Relaxed structures from a DFT study of Mn on In's site in In2O3 (Ia-3)

They can include metastable forms and reference structures, such as a clean host or a free molecule. Learned potentials proposed many of the starting structures, and made any amorphous part.

A periodic cell (In63MnO96, net moment 4 μB), relaxed in r2SCAN:
160
Lattice="-10.1569 0 10.1569 -10.1569 0 -10.1569 0 -10.1569 -10.1569" pbc="T T T"
In -10.519 -10.126 -17.737
O -9.073 -8.893 -16.716
O -11.762 -8.991 -16.341
Mn -10.158 -7.619 -15.483
In -7.66 -9.776 -15.254
O -13.674 -8.969 -14.108
O -9.131 -8.504 -14.109
O -11.183 -6.732 -14.11
O -6.318 -9.036 -13.671
In -9.831 -10.152 -12.71
In -4.749 -10.154 -12.703
In -12.682 -7.642 -12.714
In -7.633 -7.594 -12.714
In -10.484 -5.084 -12.711
O -11.357 -9.046 -11.723
O -8.958 -6.189 -11.722
O -3.969 -8.588 -11.36
O -11.265 -3.51 -11.355
O -8.593 -8.958 -11.319
O -14.117 -8.589 -11.347
O -6.198 -6.647 -11.347
O -11.722 -6.278 -11.32
In -10.158 -7.618 -10.507
In -2.541 -9.817 -10.16
In -12.689 -4.739 -10.168
In -12.702 -9.819 -10.148
In -7.613 -5.416 -10.148
In -15.242 -7.618 -9.809
In -5.074 -7.617 -9.809
In -10.163 -2.525 -9.799
O -6.662 -8.956 -9.05
O -13.653 -6.279 -9.05
O -16.826 -8.947 -9.018
O -11.273 -8.59 -8.964
O -1.119 -8.592 -8.972
O -9.042 -6.646 -8.964
O -3.49 -6.288 -9.018
O -8.587 -3.868 -9.034
O -14.115 -3.511 -8.969
O -11.728 -1.194 -9.033
O -14.045 -9.043 -8.579
O -3.889 -9.048 -8.594
O -16.426 -6.188 -8.594
O -6.27 -6.192 -8.58
O -11.352 -3.968 -8.591
O -8.964 -1.077 -8.546
In -15.591 -10.151 -7.609
In -2.518 -7.652 -7.594
In -17.797 -7.583 -7.594
In -12.698 -7.618 -7.618
In -7.618 -7.617 -7.618
In -14.888 -5.075 -7.624
In -9.812 -5.075 -7.615
In -4.724 -5.085 -7.609
In -12.696 -2.542 -7.62
In -7.623 -2.529 -7.608
O -16.422 -3.948 -6.654
O -14.049 -1.13 -6.654
O -8.962 -9.039 -6.649
O -1.086 -6.341 -6.561
O -11.353 -6.197 -6.649
O -6.266 -3.954 -6.648
O -16.376 -8.581 -6.274
O -6.19 -8.582 -6.28
O -14.125 -6.654 -6.279
O -3.94 -6.655 -6.274
O -9.036 -3.51 -6.268
O -11.273 -1.591 -6.273
O -11.732 -8.962 -6.194
O -8.583 -6.273 -6.193
O -18.71 -6.244 -6.184
O -13.66 -3.888 -6.196
O -3.488 -3.899 -6.185
O -6.67 -1.179 -6.185
In -10.157 -7.618 -5.424
In -15.236 -2.539 -5.424
In -5.079 -2.539 -5.424
In -7.617 -9.809 -5.078
In -2.498 -5.46 -5.097
In -12.699 -5.427 -5.078
In -17.768 -4.724 -5.081
In -7.613 -4.731 -5.077
In -12.704 -0.354 -5.08
In -15.249 -7.613 -4.736
In -5.067 -7.623 -4.736
In -10.164 -2.541 -4.73
O -13.688 -8.964 -3.968
O -16.799 -6.267 -3.952
O -6.627 -6.271 -3.968
O -11.731 -3.888 -3.951
O -1.556 -3.92 -3.961
O -8.603 -1.159 -3.961
O -9.039 -8.582 -3.883
O -11.276 -6.653 -3.883
O -16.349 -3.504 -3.876
O -6.197 -3.503 -3.881
O -14.123 -1.575 -3.876
O -3.961 -1.576 -3.88
O -6.275 -9.039 -3.51
O -14.04 -6.197 -3.509
O -3.84 -6.199 -3.514
O -19.108 -3.952 -3.501
O -8.962 -3.951 -3.507
O -11.365 -1.126 -3.501
In -12.701 -7.621 -2.542
In -7.614 -7.614 -2.542
In -15.577 -5.077 -2.532
In -10.504 -5.079 -2.537
In -5.409 -5.081 -2.546
In -17.771 -2.533 -2.529
In -12.701 -2.546 -2.529
In -7.622 -2.53 -2.541
In -2.536 -2.548 -2.541
In -14.895 -0.002 -2.532
O -11.358 -9.044 -1.579
O -8.957 -6.192 -1.579
O -14.037 -3.968 -1.557
O -3.878 -3.966 -1.576
O -16.435 -1.11 -1.557
O -6.28 -1.112 -1.576
O -6.189 -6.647 -1.204
O -11.275 -3.516 -1.178
O -19.197 -1.563 -1.177
O -9.05 -1.568 -1.198
O -8.585 -8.955 -1.119
O -11.729 -6.28 -1.12
O -16.804 -3.877 -1.108
O -6.646 -3.88 -1.123
O -13.668 -1.202 -1.108
O -3.512 -1.199 -1.123
In -10.157 -7.618 -0.347
In -15.236 -2.539 -0.332
In -5.079 -2.539 -0.347
In -7.617 -5.418 -0.003
In -12.691 -4.747 0.014
In -17.781 -0.332 0.014
In -7.627 -0.34 -0.011
In -10.153 -2.554 0.358
O -8.587 -3.884 1.124
O -11.729 -1.211 1.122
O -9.039 -6.644 1.185
O -14.116 -3.513 1.204
O -16.357 -1.565 1.204
O -6.2 -1.567 1.188
O -11.352 -4.001 1.61
O -8.963 -1.11 1.566
In -12.692 -2.55 2.549
In -7.619 -2.536 2.537
In -10.503 -0.004 2.542
In -5.427 -0.003 2.533
In -9.797 -5.11 2.577
O -14.049 -1.124 3.51
O -9.042 -3.487 3.885
O -11.279 -1.569 3.889
O -6.655 -1.19 3.961
In -12.702 -0.347 5.08
In -10.151 -2.538 5.427
O -8.585 -1.19 6.206
O -11.353 -1.128 6.65
In -9.811 0.001 7.62
